Relaxed crystal structures

Mg3As2 (P-3m1), relaxed in r2SCAN:
{"group": "P-3m1", "cell": {"a": 4.26, "c": 6.735}, "sites": [["Mg", "1a", 0, 0, 0], ["Mg", "2d", "1/3", "2/3", 0.3579], ["As", "2d", "1/3", "2/3", 0.7669]]}

Mg2BeAs2 (P-4m2), relaxed in r2SCAN:
{"group": "P-4m2", "cell": {"a": 4.197, "c": 5.671}, "sites": [["Be", "1a", 0, 0, 0], ["Mg", "1c", 0.5, 0.5, 0.5], ["Mg", "1d", 0, 0, 0.5], ["As", "2g", 0, 0.5, 0.2174]]}

Li2SiAs2 (P-4m2), relaxed in r2SCAN:
{"group": "P-4m2", "cell": {"a": 3.893, "c": 6.064}, "sites": [["Si", "1a", 0, 0, 0], ["Li", "1c", 0.5, 0.5, 0.5], ["Li", "1d", 0, 0, 0.5], ["As", "2g", 0, 0.5, 0.2296]]}

Si2As2Te (Imm2), relaxed in r2SCAN:
{"group": "Imm2", "cell": {"a": 3.789, "b": 11.768, "c": 5.637}, "sites": [["Si", "4d", 0, 0.3255, 0], ["As", "4d", 0, 0.1594, 0.2409], ["Te", "2b", 0, 0.5, 0.2592]]}
